Relaxed crystal structures

TiOBr (Pmmn), relaxed in r2SCAN+rVV10:
{"group": "Pmmn", "origin": 2, "cell": {"a": 3.485, "b": 3.765, "c": 8.505}, "sites": [["Ti", "2a", 0.25, 0.25, 0.1109], ["O", "2b", 0.25, 0.75, 0.0513], ["Br", "2b", 0.25, 0.75, 0.671]]}

VSCl (Pmmn), relaxed in r2SCAN+rVV10:
{"group": "Pmmn", "origin": 2, "cell": {"a": 3.353, "b": 4.875, "c": 7.367}, "sites": [["V", "2a", 0.25, 0.25, 0.1386], ["S", "2b", 0.25, 0.75, 0.0946], ["Cl", "2b", 0.25, 0.75, 0.6332]]}

VOF (P21/m), relaxed in r2SCAN+rVV10:
{"group": "P2_1/m", "cell": {"a": 3.735, "b": 3.227, "c": 5.14, "beta": 105.81}, "sites": [["V", "2e", 0.1901, 0.25, 0.3032], ["O", "2e", 0.737, 0.25, 0.4501], ["F", "2e", 0.7548, 0.25, 0.9431]]}

VNCl (Pmmn), relaxed in r2SCAN+rVV10:
{"group": "Pmmn", "origin": 2, "cell": {"a": 3.215, "b": 3.893, "c": 7.409}, "sites": [["V", "2a", 0.25, 0.25, 0.0848], ["N", "2b", 0.25, 0.75, 0.0652], ["Cl", "2b", 0.25, 0.75, 0.673]]}

TiOBr (Pmmn), relaxed in r2SCAN:
{"group": "Pmmn", "origin": 2, "cell": {"a": 3.505, "b": 3.773, "c": 8.803}, "sites": [["Ti", "2a", 0.25, 0.25, 0.107], ["O", "2b", 0.25, 0.75, 0.0493], ["Br", "2b", 0.25, 0.75, 0.682]]}
